Relaxed surfaces of NiAsSb (Pbca)

Miller indices refer to the conventional cell with roughly a = 6.0 Å, b = 6.1 Å, c = 12.0 Å. A slab's termination, or an adsorbate's site, needn't be the most stable one. Unless it was free, the lattice is the bulk crystal's, which may come from another functional.

A (001) slab (8 As, 8 Ni and 8 Sb atoms), relaxed in r2SCAN:
24
Lattice="6.0229 0 0 0 6.1305 0 0 0 24.5412" pbc="T T F"
Sb 2.202 2.886 7.406
Sb 0.809 5.952 7.406
Ni 3.033 0.697 8.339
Ni 6.002 3.763 8.339
As 5.2 1.613 8.46
As 3.834 4.678 8.46
As 2.128 1.489 10.23
As 0.884 4.555 10.23
Ni 0.028 2.391 10.699
Ni 2.983 5.456 10.699
Sb 5.262 0.113 11.447
Sb 3.773 3.179 11.447
Sb 2.25 0.113 13.094
Sb 0.761 3.179 13.094
Ni 3.04 2.391 13.842
Ni 5.995 5.456 13.842
As 5.139 1.489 14.311
As 3.895 4.555 14.311
As 2.189 1.613 16.081
As 0.823 4.678 16.081
Ni 0.021 0.697 16.203
Ni 2.99 3.763 16.203
Sb 5.214 2.886 17.135
Sb 3.82 5.952 17.135

A (001) slab with H added as an adsorbate (8 As, 1 H, 8 Ni and 8 Sb atoms), relaxed in r2SCAN with the first 16 atoms held:
25
Lattice="6.0229 0 0 0 6.1305 0 0 0 24.5412" pbc="T T F"
Sb 2.202 2.886 6.156
Sb 0.809 5.952 6.156
Ni 3.033 0.697 7.089
Ni 6.002 3.763 7.089
As 5.2 1.613 7.21
As 3.834 4.678 7.21
As 2.128 1.489 8.98
As 0.884 4.555 8.98
Ni 0.028 2.391 9.449
Ni 2.983 5.456 9.449
Sb 5.262 0.113 10.197
Sb 3.773 3.179 10.197
Sb 2.25 0.113 11.844
Sb 0.761 3.179 11.844
Ni 3.04 2.391 12.592
Ni 5.995 5.456 12.592
As 5.142 1.481 13.051
As 3.904 4.55 13.052
As 2.183 1.568 14.788
As 0.829 4.732 14.806
Ni 0.008 0.737 14.977
Ni 2.997 3.758 14.98
Sb 5.272 2.938 15.916
Sb 3.847 5.969 15.975
H 2.418 2.826 16.089

A (001) slab with H added as an adsorbate (8 As, 1 H, 8 Ni and 8 Sb atoms), relaxed in r2SCAN with the first 16 atoms held:
25
Lattice="6.0229 0 0 0 6.1305 0 0 0 24.5412" pbc="T T F"
Sb 2.202 2.886 6.156
Sb 0.809 5.952 6.156
Ni 3.033 0.697 7.089
Ni 6.002 3.763 7.089
As 5.2 1.613 7.21
As 3.834 4.678 7.21
As 2.128 1.489 8.98
As 0.884 4.555 8.98
Ni 0.028 2.391 9.449
Ni 2.983 5.456 9.449
Sb 5.262 0.113 10.197
Sb 3.773 3.179 10.197
Sb 2.25 0.113 11.844
Sb 0.761 3.179 11.844
Ni 3.04 2.391 12.592
Ni 5.995 5.456 12.592
As 5.117 1.45 12.963
As 3.883 4.553 13.053
As 2.158 1.713 14.839
As 0.857 4.825 14.881
Ni 6.008 0.801 14.954
Ni 2.976 3.87 15.013
Sb 5.194 2.994 15.809
Sb 3.787 6.081 15.956
H 5.583 3.145 17.472
